Relaxed structures from a DFT study of the etch step (*N)2SiF2 + H2O(g) → (*N)SiF2(OH) + *NH (H2O breaking the Si-N back bond; once the site has reacted with 1 HF; the site also has a dative bond to *NH) on amorphous Si3N4 with 4.3 NH2 and 4.3 NH per nm²

They can include metastable forms, forms that only their symmetry keeps from distorting, and reference structures, such as a clean host or a free molecule. Many lattices were held, and may come from another functional. Learned potentials proposed many of the starting structures, and made any amorphous part.

A slab (2 F, 27 H, 45 N and 31 Si atoms), relaxed in r2SCAN+rVV10 with the first 39 atoms held:
105
Lattice="10.7284 0 0 0.5929 10.8538 0 0 0 22.5" pbc="T T F"
H 2.188 4.547 6
H 5.754 2.33 6.18
H 10.494 4.261 6.169
H 3.997 7.335 6.398
H 6.981 8.052 6.418
H 3.483 2.948 6.589
H 6.258 10.457 6.727
H 5.228 4.859 6.786
Si 1.007 4.577 6.898
H 1.956 8.568 7.009
H 10.335 1.802 7.179
N 3.734 6.919 7.282
Si 5.192 1.868 7.478
N 3.711 2.662 7.536
N 8.811 6.255 7.483
H 2.967 10.382 7.474
N 5.474 0.144 7.553
H 8.732 0.884 7.606
H 11.187 8.916 7.608
N 0.959 6.191 7.706
Si 7.428 7.49 7.714
N 8.138 0.096 7.828
Si 4.791 5.75 7.882
Si 2.231 7.385 7.867
N 10.335 8.554 8.019
N 1.193 3.546 8.275
Si 10.277 6.88 8.401
N 3.258 10.443 8.433
Si 10.619 2.415 8.501
N 6.178 6.616 8.522
Si 6.697 0.455 8.707
N 6.376 2.136 8.839
Si 2.889 3.427 8.774
Si 9.291 9.658 8.783
Si 8.696 4.95 8.914
N 7.897 8.588 8.904
N 9.094 3.269 8.985
N 3.942 4.813 9.137
N 2.371 7.853 9.543
Si 2.254 0.792 9.607
N 0.542 1.156 9.564
Si 3.481 9.267 9.651
Si 7.504 3.023 9.83
N 9.794 5.97 9.786
N 7.264 4.743 9.886
N 3.052 2.279 9.993
N 4.981 8.637 9.972
Si 6.625 8.945 10.011
Si 6.407 6.207 10.218
N 9.635 10.583 10.278
N 7.096 10.543 10.351
Si 3.919 5.086 10.805
N 3.443 10.593 10.809
Si 10.51 0.289 10.89
Si 2.035 7.066 11.116
N 4.989 6.263 11.216
N 6.885 7.653 11.166
N 2.323 5.313 11.295
Si 10.048 5.756 11.45
N 7.674 2.502 11.501
N 0.984 9.69 11.548
Si 8.434 10.324 11.479
Si 3.495 2.41 11.636
Si 4.833 7.966 11.629
N 4.561 3.764 11.776
N 10.501 4.114 11.816
N 0.451 7.02 11.752
N 3.108 8.033 12.126
N 9.009 8.753 12.123
N 4.701 1.372 12.221
N 10.406 1.365 12.269
Si 9.368 2.805 12.321
Si 10.667 8.554 12.338
Si 4.38 10.772 12.289
Si 1.408 4.278 12.414
Si 6.095 2.73 12.453
N 8.742 6.035 12.499
Si 7.924 7.5 12.543
N 2.122 2.703 12.597
H 4.428 4.235 12.683
N 5.251 9.338 12.676
Si 2.155 9.384 12.803
H 6.215 9.615 12.865
F 6.485 4.239 13.04
H 8.482 5.258 13.105
N 8.081 10.838 13.051
Si 1.187 1.391 13.245
N 2.312 0.012 13.3
H 7.098 0.823 13.431
N 0.842 8.837 13.812
H 8.553 10.301 13.763
N 8.939 3.267 13.909
F 6.282 2.179 13.992
N 1.594 4.994 13.962
H 1.308 5.957 14.074
N 7.139 7.562 14.053
H 6.337 8.137 14.261
H 8.116 2.906 14.367
H 9.725 3.312 14.548
H 7.133 6.708 14.593
H 0.917 8.201 14.593
N 0.691 1.813 14.843
H 1.319 4.435 14.759
H 10.612 1.295 15.171
H 1.433 1.703 15.526

A slab (2 F, 27 H, 45 N and 31 Si atoms), relaxed in r2SCAN+rVV10 with the first 39 atoms held:
105
Lattice="10.7284 0 0 0.5929 10.8538 0 0 0 22.5" pbc="T T F"
H 2.188 4.547 6
H 5.754 2.33 6.18
H 10.494 4.261 6.169
H 3.997 7.335 6.398
H 6.981 8.052 6.418
H 3.483 2.948 6.589
H 6.258 10.457 6.727
H 5.228 4.859 6.786
Si 1.007 4.577 6.898
H 1.956 8.568 7.009
H 10.335 1.802 7.179
N 3.734 6.919 7.282
Si 5.192 1.868 7.478
N 3.711 2.662 7.536
N 8.811 6.255 7.483
H 2.967 10.382 7.474
N 5.474 0.144 7.553
H 8.732 0.884 7.606
H 11.187 8.916 7.608
N 0.959 6.191 7.706
Si 7.428 7.49 7.714
N 8.138 0.096 7.828
Si 4.791 5.75 7.882
Si 2.231 7.385 7.867
N 10.335 8.554 8.019
N 1.193 3.546 8.275
Si 10.277 6.88 8.401
N 3.258 10.443 8.433
Si 10.619 2.415 8.501
N 6.178 6.616 8.522
Si 6.697 0.455 8.707
N 6.376 2.136 8.839
Si 2.889 3.427 8.774
Si 9.291 9.658 8.783
Si 8.696 4.95 8.914
N 7.897 8.588 8.904
N 9.094 3.269 8.985
N 3.942 4.813 9.137
N 2.371 7.853 9.543
Si 2.262 0.792 9.61
N 0.549 1.151 9.555
Si 3.488 9.267 9.644
Si 7.508 3.02 9.824
N 9.802 5.961 9.782
N 7.268 4.741 9.891
N 3.062 2.279 9.991
N 4.986 8.629 9.971
Si 6.636 8.942 10.038
Si 6.413 6.207 10.213
N 9.642 10.57 10.283
N 7.104 10.546 10.36
Si 3.913 5.092 10.806
N 3.465 10.588 10.807
Si 10.517 0.291 10.887
Si 2.006 7.058 11.107
N 6.935 7.62 11.145
N 4.992 6.267 11.22
N 2.309 5.311 11.286
Si 10.038 5.757 11.447
N 7.677 2.497 11.488
Si 8.439 10.366 11.502
Si 3.495 2.413 11.639
Si 4.771 7.963 11.611
N 0.996 9.699 11.557
N 4.556 3.776 11.791
N 10.488 4.123 11.829
N 0.426 7.028 11.754
N 3.076 8.008 12.12
N 4.718 1.387 12.209
N 10.431 1.374 12.248
N 9.022 8.801 12.194
Si 9.394 2.784 12.319
Si 4.423 10.773 12.278
Si 6.1 2.745 12.431
Si 1.404 4.268 12.413
Si 10.683 8.572 12.356
N 8.751 6.059 12.516
Si 7.945 7.541 12.521
N 2.115 2.698 12.582
N 5.258 9.324 12.597
H 4.404 4.236 12.7
Si 2.176 9.39 12.801
H 8.216 5.271 12.865
F 6.54 4.282 12.978
N 7.639 0.124 13.058
N 2.349 0.01 13.302
Si 1.204 1.373 13.274
H 5.94 9.238 13.345
H 7.181 0.924 13.439
N 0.874 8.83 13.82
H 8.655 10.415 13.776
F 6.261 2.255 13.989
N 9.047 3.147 13.961
N 1.589 4.956 13.972
N 7.099 7.743 14.015
H 1.25 5.889 14.153
H 9.304 4.08 14.256
H 6.44 7.015 14.269
H 8.172 2.875 14.386
H 0.976 8.172 14.58
H 1.445 4.335 14.759
H 7.698 7.921 14.813
N 0.753 1.678 14.882
H 10.528 1.971 15.054
H 1.129 1.072 15.594

A slab (2 F, 27 H, 45 N and 31 Si atoms), relaxed in r2SCAN+rVV10 with the first 39 atoms held:
105
Lattice="10.7284 0 0 0.5929 10.8538 0 0 0 22.5" pbc="T T F"
H 2.188 4.547 6
H 5.754 2.33 6.18
H 10.494 4.261 6.169
H 3.997 7.335 6.398
H 6.981 8.052 6.418
H 3.483 2.948 6.589
H 6.258 10.457 6.727
H 5.228 4.859 6.786
Si 1.007 4.577 6.898
H 1.956 8.568 7.009
H 10.335 1.802 7.179
N 3.734 6.919 7.282
Si 5.192 1.868 7.478
N 3.711 2.662 7.536
N 8.811 6.255 7.483
H 2.967 10.382 7.474
N 5.474 0.144 7.553
H 8.732 0.884 7.606
H 11.187 8.916 7.608
N 0.959 6.191 7.706
Si 7.428 7.49 7.714
N 8.138 0.096 7.828
Si 4.791 5.75 7.882
Si 2.231 7.385 7.867
N 10.335 8.554 8.019
N 1.193 3.546 8.275
Si 10.277 6.88 8.401
N 3.258 10.443 8.433
Si 10.619 2.415 8.501
N 6.178 6.616 8.522
Si 6.697 0.455 8.707
N 6.376 2.136 8.839
Si 2.889 3.427 8.774
Si 9.291 9.658 8.783
Si 8.696 4.95 8.914
N 7.897 8.588 8.904
N 9.094 3.269 8.985
N 3.942 4.813 9.137
N 2.371 7.853 9.543
Si 2.258 0.795 9.606
N 0.547 1.156 9.559
Si 3.478 9.269 9.653
Si 7.507 3.02 9.826
N 9.797 5.968 9.784
N 7.27 4.745 9.897
N 3.062 2.279 9.99
N 4.979 8.639 9.969
Si 6.623 8.95 10.009
Si 6.403 6.21 10.216
N 7.098 10.546 10.349
N 9.64 10.583 10.275
Si 3.915 5.084 10.808
N 3.443 10.595 10.811
Si 10.516 0.29 10.887
Si 2.029 7.063 11.119
N 4.986 6.263 11.213
N 6.877 7.659 11.167
N 2.316 5.309 11.296
N 7.675 2.484 11.489
Si 10.039 5.763 11.451
Si 8.437 10.338 11.478
Si 3.488 2.407 11.639
Si 4.831 7.966 11.627
N 0.989 9.691 11.55
N 4.557 3.765 11.792
N 10.483 4.124 11.826
N 0.443 7.019 11.761
N 3.108 8.03 12.125
N 9.016 8.765 12.123
N 4.702 1.373 12.219
N 10.407 1.363 12.257
Si 9.388 2.788 12.318
Si 10.672 8.561 12.343
Si 4.381 10.772 12.292
Si 6.099 2.73 12.435
Si 1.4 4.267 12.414
N 8.741 6.058 12.517
Si 7.919 7.531 12.539
N 2.1 2.688 12.574
H 4.414 4.233 12.699
N 5.251 9.338 12.673
H 8.191 5.26 12.821
Si 2.159 9.382 12.808
H 6.214 9.613 12.867
F 6.534 4.256 12.992
N 8.078 10.849 13.051
N 2.322 0.004 13.311
Si 1.186 1.371 13.279
H 7.077 0.827 13.428
N 0.849 8.829 13.813
H 8.566 10.329 13.765
F 6.283 2.218 13.984
N 9.039 3.15 13.958
N 1.58 4.942 13.976
N 7.105 7.58 14.028
H 1.265 5.883 14.165
H 9.309 4.078 14.258
H 6.298 8.138 14.257
H 8.161 2.884 14.381
H 0.926 8.19 14.591
H 7.271 6.84 14.692
H 1.443 4.321 14.764
N 0.74 1.684 14.886
H 10.515 1.976 15.062
H 1.124 1.088 15.602

A slab (2 F, 29 H, 45 N, 1 O and 31 Si atoms), relaxed in r2SCAN+rVV10 with the first 39 atoms held:
108
Lattice="10.7284 0 0 0.5929 10.8538 0 0 0 22.5" pbc="T T F"
H 2.188 4.547 6
H 5.754 2.33 6.18
H 10.494 4.261 6.169
H 3.997 7.335 6.398
H 6.981 8.052 6.418
H 3.483 2.948 6.589
H 6.258 10.457 6.727
H 5.228 4.859 6.786
Si 1.007 4.577 6.898
H 1.956 8.568 7.009
H 10.335 1.802 7.179
N 3.734 6.919 7.282
Si 5.192 1.868 7.478
N 3.711 2.662 7.536
N 8.811 6.255 7.483
H 2.967 10.382 7.474
N 5.474 0.144 7.553
H 8.732 0.884 7.606
H 11.187 8.916 7.608
N 0.959 6.191 7.706
Si 7.428 7.49 7.714
N 8.138 0.096 7.828
Si 4.791 5.75 7.882
Si 2.231 7.385 7.867
N 10.335 8.554 8.019
N 1.193 3.546 8.275
Si 10.277 6.88 8.401
N 3.258 10.443 8.433
Si 10.619 2.415 8.501
N 6.178 6.616 8.522
Si 6.697 0.455 8.707
N 6.376 2.136 8.839
Si 2.889 3.427 8.774
Si 9.291 9.658 8.783
Si 8.696 4.95 8.914
N 7.897 8.588 8.904
N 9.094 3.269 8.985
N 3.942 4.813 9.137
N 2.371 7.853 9.543
N 0.513 1.112 9.527
Si 2.222 0.779 9.599
Si 3.458 9.254 9.633
N 9.79 5.979 9.768
N 7.276 4.76 9.91
N 3.014 2.246 9.988
Si 7.489 3.053 9.959
N 4.959 8.64 10.004
Si 6.611 8.936 9.998
Si 6.416 6.219 10.219
N 7.091 10.534 10.319
N 9.64 10.573 10.302
Si 3.976 5.051 10.826
N 3.29 10.524 10.81
Si 10.552 0.231 10.889
Si 2.034 7.074 11.109
N 6.932 7.654 11.136
N 2.394 5.367 11.318
N 5.03 6.251 11.253
Si 10.097 5.775 11.402
N 4.667 3.698 11.525
Si 8.407 10.302 11.459
Si 3.609 2.409 11.586
Si 4.79 7.929 11.646
N 0.925 9.644 11.633
N 8.03 2.795 11.749
N 10.703 4.187 11.698
N 0.442 7.04 11.725
Si 9.742 2.842 12.13
N 4.47 1.114 12.209
N 10.611 1.362 12.221
N 3.07 8.011 12.163
N 8.966 8.816 12.24
Si 4.173 10.581 12.292
H 5.132 3.869 12.41
Si 1.547 4.313 12.414
Si 10.608 8.523 12.387
N 8.814 6.071 12.484
Si 7.914 7.509 12.542
N 2.255 2.744 12.649
N 5.184 9.246 12.723
H 6.565 0.894 12.816
H 6.133 9.618 12.794
N 7.241 0.155 12.868
H 8.325 5.309 12.926
Si 2.06 9.289 12.896
H 4.956 1.476 13.027
Si 1.326 1.394 13.277
N 2.822 10.743 13.391
O 5.895 2.741 13.638
Si 7.571 2.959 13.605
H 7.643 0 13.778
N 9.394 3.177 13.84
N 0.765 8.715 13.884
N 1.364 4.948 14.021
H 1.032 5.908 14.042
N 7.094 7.482 14.028
H 9.693 4.105 14.131
F 7.362 4.497 14.178
H 6.287 8.051 14.229
H 9.852 2.502 14.477
H 5.64 2.775 14.567
H 2.208 4.902 14.582
H 7.104 6.624 14.558
H 0.819 8.054 14.644
N 0.82 1.752 14.894
F 7.687 1.898 14.876
H 1.183 2.606 15.299
H 0.92 0.983 15.543

A slab (2 F, 29 H, 45 N, 1 O and 31 Si atoms), relaxed in r2SCAN+rVV10 with the first 39 atoms held:
108
Lattice="10.7284 0 0 0.5929 10.8538 0 0 0 22.5" pbc="T T F"
H 2.188 4.547 6
H 5.754 2.33 6.18
H 10.494 4.261 6.169
H 3.997 7.335 6.398
H 6.981 8.052 6.418
H 3.483 2.948 6.589
H 6.258 10.457 6.727
H 5.228 4.859 6.786
Si 1.007 4.577 6.898
H 1.956 8.568 7.009
H 10.335 1.802 7.179
N 3.734 6.919 7.282
Si 5.192 1.868 7.478
N 3.711 2.662 7.536
N 8.811 6.255 7.483
H 2.967 10.382 7.474
N 5.474 0.144 7.553
H 8.732 0.884 7.606
H 11.187 8.916 7.608
N 0.959 6.191 7.706
Si 7.428 7.49 7.714
N 8.138 0.096 7.828
Si 4.791 5.75 7.882
Si 2.231 7.385 7.867
N 10.335 8.554 8.019
N 1.193 3.546 8.275
Si 10.277 6.88 8.401
N 3.258 10.443 8.433
Si 10.619 2.415 8.501
N 6.178 6.616 8.522
Si 6.697 0.455 8.707
N 6.376 2.136 8.839
Si 2.889 3.427 8.774
Si 9.291 9.658 8.783
Si 8.696 4.95 8.914
N 7.897 8.588 8.904
N 9.094 3.269 8.985
N 3.942 4.813 9.137
N 2.371 7.853 9.543
Si 2.259 0.793 9.615
N 0.542 1.148 9.559
Si 3.487 9.266 9.64
Si 7.51 3.025 9.808
N 9.803 5.961 9.781
N 7.267 4.744 9.882
N 3.06 2.281 9.999
N 4.983 8.628 9.978
Si 6.635 8.934 10.038
Si 6.419 6.211 10.21
N 7.094 10.542 10.349
N 9.63 10.565 10.3
Si 3.936 5.075 10.82
N 3.442 10.574 10.808
Si 10.513 0.283 10.892
Si 2.004 7.054 11.107
N 6.972 7.61 11.13
N 4.996 6.275 11.209
N 2.326 5.303 11.313
Si 10.033 5.764 11.446
N 7.696 2.523 11.467
Si 8.412 10.366 11.508
Si 3.53 2.41 11.649
Si 4.748 7.956 11.611
N 0.985 9.692 11.568
N 0.422 7.031 11.75
N 4.598 3.77 11.806
N 10.468 4.118 11.818
N 3.065 7.999 12.125
N 4.714 1.354 12.213
N 10.428 1.362 12.258
Si 9.386 2.768 12.313
N 9.01 8.837 12.264
Si 4.41 10.765 12.269
Si 6.154 2.862 12.409
Si 1.384 4.247 12.383
Si 10.674 8.572 12.377
Si 7.937 7.551 12.537
N 2.124 2.701 12.578
N 8.787 6.088 12.554
N 5.258 9.314 12.586
H 4.442 4.268 12.753
H 8.189 5.31 12.815
Si 2.169 9.383 12.806
F 6.662 4.396 12.859
N 7.5 0.237 13.015
H 6.606 0.662 13.194
N 2.342 -0.001 13.307
Si 1.214 1.372 13.275
H 5.847 9.183 13.404
N 0.879 8.814 13.832
H 8.364 10.504 13.789
F 6.152 2.453 13.982
N 9.048 3.077 13.972
N 1.478 4.94 13.99
N 7.028 7.688 14.005
H 0.98 5.818 14.098
H 6.305 6.985 14.144
H 8.965 4.051 14.234
O 4.204 5.033 14.205
H 3.202 5.066 14.257
H 8.278 2.556 14.375
H 0.995 8.146 14.582
H 1.151 4.279 14.694
H 7.603 7.71 14.839
N 0.786 1.701 14.89
H 4.483 4.38 14.857
H 10.566 2.015 15.057
H 1.124 1.053 15.586

A slab (2 F, 29 H, 45 N, 1 O and 31 Si atoms), relaxed in r2SCAN+rVV10 with the first 39 atoms held:
108
Lattice="10.7284 0 0 0.5929 10.8538 0 0 0 22.5" pbc="T T F"
H 2.188 4.547 6
H 5.754 2.33 6.18
H 10.494 4.261 6.169
H 3.997 7.335 6.398
H 6.981 8.052 6.418
H 3.483 2.948 6.589
H 6.258 10.457 6.727
H 5.228 4.859 6.786
Si 1.007 4.577 6.898
H 1.956 8.568 7.009
H 10.335 1.802 7.179
N 3.734 6.919 7.282
Si 5.192 1.868 7.478
N 3.711 2.662 7.536
N 8.811 6.255 7.483
H 2.967 10.382 7.474
N 5.474 0.144 7.553
H 8.732 0.884 7.606
H 11.187 8.916 7.608
N 0.959 6.191 7.706
Si 7.428 7.49 7.714
N 8.138 0.096 7.828
Si 4.791 5.75 7.882
Si 2.231 7.385 7.867
N 10.335 8.554 8.019
N 1.193 3.546 8.275
Si 10.277 6.88 8.401
N 3.258 10.443 8.433
Si 10.619 2.415 8.501
N 6.178 6.616 8.522
Si 6.697 0.455 8.707
N 6.376 2.136 8.839
Si 2.889 3.427 8.774
Si 9.291 9.658 8.783
Si 8.696 4.95 8.914
N 7.897 8.588 8.904
N 9.094 3.269 8.985
N 3.942 4.813 9.137
N 2.371 7.853 9.543
Si 2.26 0.792 9.612
N 0.545 1.147 9.554
Si 3.49 9.266 9.641
Si 7.511 3.02 9.813
N 9.802 5.963 9.781
N 7.27 4.741 9.889
N 3.056 2.281 9.997
N 4.987 8.629 9.975
Si 6.637 8.938 10.04
Si 6.417 6.209 10.211
N 9.634 10.565 10.294
N 7.098 10.545 10.356
Si 3.933 5.079 10.818
N 3.453 10.58 10.807
Si 10.515 0.285 10.887
Si 2.007 7.057 11.109
N 6.961 7.612 11.135
N 4.995 6.275 11.209
N 2.325 5.307 11.314
Si 10.032 5.764 11.445
N 7.689 2.491 11.468
Si 8.422 10.373 11.511
Si 3.518 2.419 11.642
Si 4.759 7.959 11.612
N 0.991 9.695 11.562
N 4.588 3.774 11.797
N 10.47 4.118 11.813
N 0.425 7.028 11.755
N 3.072 8.005 12.122
N 4.721 1.373 12.202
N 9.017 8.823 12.239
N 10.437 1.368 12.25
Si 9.387 2.767 12.309
Si 4.423 10.773 12.268
Si 6.118 2.812 12.398
Si 1.383 4.252 12.383
Si 10.679 8.574 12.37
N 8.774 6.077 12.545
Si 7.94 7.548 12.533
N 2.124 2.708 12.583
N 5.261 9.321 12.588
H 4.443 4.271 12.742
H 8.179 5.296 12.81
Si 2.176 9.39 12.802
F 6.638 4.339 12.879
N 7.585 0.179 13.051
N 2.35 0.009 13.302
Si 1.214 1.376 13.271
H 6.905 0.835 13.377
H 5.896 9.215 13.374
N 0.883 8.823 13.827
H 8.491 10.432 13.795
F 6.189 2.377 13.976
N 9.054 3.107 13.963
N 1.47 4.945 13.99
N 7.049 7.707 14.006
H 0.973 5.822 14.1
H 9.081 4.089 14.206
O 4.198 5.042 14.208
H 6.32 7.017 14.17
H 3.196 5.075 14.257
H 8.234 2.686 14.379
H 0.999 8.158 14.579
H 1.149 4.282 14.695
H 7.628 7.75 14.836
N 0.776 1.701 14.885
H 4.474 4.397 14.869
H 10.549 1.996 15.046
H 1.121 1.06 15.584

A slab (2 F, 29 H, 45 N, 1 O and 31 Si atoms), relaxed in r2SCAN+rVV10 with the first 39 atoms held:
108
Lattice="10.7284 0 0 0.5929 10.8538 0 0 0 22.5" pbc="T T F"
H 2.188 4.547 6
H 5.754 2.33 6.18
H 10.494 4.261 6.169
H 3.997 7.335 6.398
H 6.981 8.052 6.418
H 3.483 2.948 6.589
H 6.258 10.457 6.727
H 5.228 4.859 6.786
Si 1.007 4.577 6.898
H 1.956 8.568 7.009
H 10.335 1.802 7.179
N 3.734 6.919 7.282
Si 5.192 1.868 7.478
N 3.711 2.662 7.536
N 8.811 6.255 7.483
H 2.967 10.382 7.474
N 5.474 0.144 7.553
H 8.732 0.884 7.606
H 11.187 8.916 7.608
N 0.959 6.191 7.706
Si 7.428 7.49 7.714
N 8.138 0.096 7.828
Si 4.791 5.75 7.882
Si 2.231 7.385 7.867
N 10.335 8.554 8.019
N 1.193 3.546 8.275
Si 10.277 6.88 8.401
N 3.258 10.443 8.433
Si 10.619 2.415 8.501
N 6.178 6.616 8.522
Si 6.697 0.455 8.707
N 6.376 2.136 8.839
Si 2.889 3.427 8.774
Si 9.291 9.658 8.783
Si 8.696 4.95 8.914
N 7.897 8.588 8.904
N 9.094 3.269 8.985
N 3.942 4.813 9.137
N 2.371 7.853 9.543
Si 2.254 0.793 9.61
N 0.54 1.156 9.567
Si 3.479 9.267 9.651
Si 7.509 3.023 9.82
N 9.799 5.963 9.783
N 7.269 4.748 9.893
N 3.058 2.281 9.996
N 4.977 8.634 9.969
Si 6.62 8.951 10.006
Si 6.407 6.215 10.217
N 7.09 10.547 10.338
N 9.629 10.579 10.285
Si 3.923 5.079 10.81
N 3.429 10.586 10.812
Si 10.505 0.286 10.892
Si 2.035 7.053 11.11
N 4.99 6.261 11.21
N 6.881 7.666 11.172
N 2.32 5.299 11.288
Si 10.035 5.762 11.45
N 7.69 2.509 11.484
Si 8.413 10.335 11.491
Si 3.499 2.401 11.647
Si 4.834 7.963 11.631
N 0.983 9.694 11.568
N 0.447 7.011 11.747
N 4.567 3.764 11.811
N 10.476 4.123 11.835
N 3.107 8.018 12.121
N 4.698 1.357 12.213
N 9.028 8.783 12.153
N 10.399 1.353 12.273
Si 9.39 2.784 12.325
Si 10.678 8.546 12.333
Si 4.376 10.767 12.288
Si 6.134 2.787 12.435
Si 1.401 4.264 12.411
N 8.748 6.074 12.522
N 2.101 2.687 12.578
Si 7.92 7.548 12.552
H 4.41 4.235 12.716
N 5.24 9.333 12.671
H 8.144 5.294 12.765
Si 2.168 9.369 12.802
F 6.589 4.317 12.942
H 6.205 9.608 12.871
N 7.934 10.839 13.025
H 6.728 0.73 13.284
Si 1.187 1.366 13.272
N 2.904 10.851 13.313
N 0.873 8.765 13.816
H 8.529 10.58 13.819
F 6.229 2.305 13.984
N 9.062 3.099 13.985
N 1.611 4.974 13.957
N 7.04 7.527 14.004
H 1.311 5.929 14.094
H 8.93 4.074 14.222
H 6.367 8.218 14.294
H 8.335 2.552 14.431
H 1.011 8.041 14.51
H 1.421 4.408 14.772
H 7.454 7.052 14.792
N 0.682 1.61 14.882
H 10.38 9.809 14.861
H 10.709 2.33 15.037
H 9.796 0.379 15.291
O 9.79 10.466 15.281
H 1.367 1.526 15.619

A slab (2 F, 29 H, 45 N, 1 O and 31 Si atoms), relaxed in r2SCAN+rVV10 with the first 39 atoms held:
108
Lattice="10.7284 0 0 0.5929 10.8538 0 0 0 22.5" pbc="T T F"
H 2.188 4.547 6
H 5.754 2.33 6.18
H 10.494 4.261 6.169
H 3.997 7.335 6.398
H 6.981 8.052 6.418
H 3.483 2.948 6.589
H 6.258 10.457 6.727
H 5.228 4.859 6.786
Si 1.007 4.577 6.898
H 1.956 8.568 7.009
H 10.335 1.802 7.179
N 3.734 6.919 7.282
Si 5.192 1.868 7.478
N 3.711 2.662 7.536
N 8.811 6.255 7.483
H 2.967 10.382 7.474
N 5.474 0.144 7.553
H 8.732 0.884 7.606
H 11.187 8.916 7.608
N 0.959 6.191 7.706
Si 7.428 7.49 7.714
N 8.138 0.096 7.828
Si 4.791 5.75 7.882
Si 2.231 7.385 7.867
N 10.335 8.554 8.019
N 1.193 3.546 8.275
Si 10.277 6.88 8.401
N 3.258 10.443 8.433
Si 10.619 2.415 8.501
N 6.178 6.616 8.522
Si 6.697 0.455 8.707
N 6.376 2.136 8.839
Si 2.889 3.427 8.774
Si 9.291 9.658 8.783
Si 8.696 4.95 8.914
N 7.897 8.588 8.904
N 9.094 3.269 8.985
N 3.942 4.813 9.137
N 2.371 7.853 9.543
Si 2.251 0.789 9.626
N 0.536 1.163 9.573
Si 3.462 9.263 9.646
Si 7.513 3.044 9.783
N 9.778 5.968 9.779
N 7.243 4.755 9.858
N 3.088 2.271 10.009
N 4.965 8.634 9.996
Si 6.614 8.936 10.013
Si 6.407 6.233 10.209
N 7.074 10.542 10.318
N 9.609 10.624 10.291
Si 3.955 5.047 10.828
N 3.331 10.533 10.822
Si 10.506 0.291 10.912
Si 2.031 7.049 11.103
N 6.934 7.634 11.148
N 4.989 6.263 11.208
N 2.365 5.291 11.34
Si 10.054 5.778 11.434
N 7.768 2.724 11.504
Si 8.386 10.353 11.477
Si 4.76 7.948 11.642
N 0.915 9.676 11.581
Si 3.603 2.316 11.673
N 0.438 7.037 11.68
N 4.702 3.718 11.826
N 10.51 4.143 11.79
N 3.053 8.001 12.144
N 8.962 8.843 12.201
N 4.555 1.178 12.349
N 10.438 1.384 12.287
Si 9.452 2.832 12.313
Si 10.608 8.537 12.34
Si 4.227 10.677 12.336
Si 6.433 3.326 12.438
Si 1.405 4.256 12.408
N 2.17 2.721 12.586
N 8.843 6.133 12.572
Si 7.913 7.545 12.569
N 5.163 9.256 12.721
H 4.421 4.076 12.779
Si 2.058 9.32 12.841
H 6.118 9.599 12.82
N 7.252 0.209 12.902
H 6.393 0.752 12.924
F 6.631 4.82 12.955
H 8.55 5.363 13.16
Si 1.238 1.401 13.3
N 2.782 10.776 13.359
N 0.766 8.723 13.83
H 8.179 10.732 13.793
F 6.26 2.629 13.856
N 8.977 3.293 13.902
N 1.207 4.886 14.013
H 0.643 5.728 14.057
N 7.114 7.59 14.07
H 6.274 8.127 14.235
H 9.717 3.761 14.414
H 8.533 2.602 14.492
H 3.35 3.203 14.487
H 2.06 5.037 14.542
H 0.86 8.019 14.547
O 3.937 3.969 14.619
H 7.119 6.743 14.618
N 0.997 1.832 14.928
H 4.732 3.595 15.014
H 0.723 2.771 15.175
H 0.69 1.137 15.592

A slab (2 F, 29 H, 45 N, 1 O and 31 Si atoms), relaxed in r2SCAN+rVV10 with the first 39 atoms held:
108
Lattice="10.7284 0 0 0.5929 10.8538 0 0 0 22.5" pbc="T T F"
H 2.188 4.547 6
H 5.754 2.33 6.18
H 10.494 4.261 6.169
H 3.997 7.335 6.398
H 6.981 8.052 6.418
H 3.483 2.948 6.589
H 6.258 10.457 6.727
H 5.228 4.859 6.786
Si 1.007 4.577 6.898
H 1.956 8.568 7.009
H 10.335 1.802 7.179
N 3.734 6.919 7.282
Si 5.192 1.868 7.478
N 3.711 2.662 7.536
N 8.811 6.255 7.483
H 2.967 10.382 7.474
N 5.474 0.144 7.553
H 8.732 0.884 7.606
H 11.187 8.916 7.608
N 0.959 6.191 7.706
Si 7.428 7.49 7.714
N 8.138 0.096 7.828
Si 4.791 5.75 7.882
Si 2.231 7.385 7.867
N 10.335 8.554 8.019
N 1.193 3.546 8.275
Si 10.277 6.88 8.401
N 3.258 10.443 8.433
Si 10.619 2.415 8.501
N 6.178 6.616 8.522
Si 6.697 0.455 8.707
N 6.376 2.136 8.839
Si 2.889 3.427 8.774
Si 9.291 9.658 8.783
Si 8.696 4.95 8.914
N 7.897 8.588 8.904
N 9.094 3.269 8.985
N 3.942 4.813 9.137
N 2.371 7.853 9.543
Si 2.218 0.791 9.62
N 0.509 1.139 9.592
Si 3.454 9.273 9.659
N 9.797 5.979 9.784
Si 7.505 3.023 9.942
N 7.296 4.76 9.945
N 4.952 8.642 9.987
Si 6.601 8.939 9.994
N 2.996 2.307 10.053
Si 6.407 6.199 10.219
N 9.64 10.477 10.322
N 7.059 10.548 10.352
H 5.622 1.832 10.721
Si 3.862 5.106 10.837
N 3.368 10.583 10.836
Si 10.508 0.256 10.945
O 6.068 2.596 11.126
Si 1.96 7.105 11.106
N 4.991 6.243 11.217
N 6.874 7.669 11.166
N 8.424 2.409 11.257
N 2.255 5.371 11.26
Si 10.018 5.79 11.447
Si 8.399 10.308 11.48
Si 4.795 7.949 11.632
N 0.946 9.641 11.626
Si 3.229 2.431 11.748
N 11.103 7.064 11.766
H 7.859 1.865 11.907
N 10.574 4.217 11.873
N 4.173 3.885 12.128
N 3.068 8.005 12.151
Si 9.693 2.791 12.301
N 8.918 8.841 12.338
N 10.512 1.259 12.371
N 4.391 1.388 12.401
Si 10.595 8.563 12.426
Si 4.23 10.736 12.358
Si 1.419 4.372 12.489
N 8.71 6.06 12.519
Si 7.854 7.516 12.581
Si 5.531 2.862 12.695
H 8.128 5.248 12.71
N 5.188 9.33 12.685
N 1.928 2.716 12.752
N 7.311 0.378 12.855
H 6.321 0.575 12.922
F 6.595 4.095 12.907
H 3.755 4.37 12.94
Si 2.092 9.307 12.891
H 6.146 9.57 12.904
N 2.843 10.759 13.417
Si 1.161 1.295 13.456
H 7.688 0.098 13.751
N 9.233 3.096 13.943
N 0.789 8.757 13.894
N 1.851 5.11 13.971
N 6.958 7.456 14.025
H 1.774 6.112 14.075
F 5.688 2.463 14.25
H 9.036 4.061 14.173
H 8.514 2.509 14.35
H 6.148 8.006 14.26
H 7.09 6.67 14.641
H 0.814 8.13 14.684
H 1.663 4.613 14.832
N 0.8 1.54 15.093
H 10.69 2.05 15.33
H 1.045 0.817 15.749
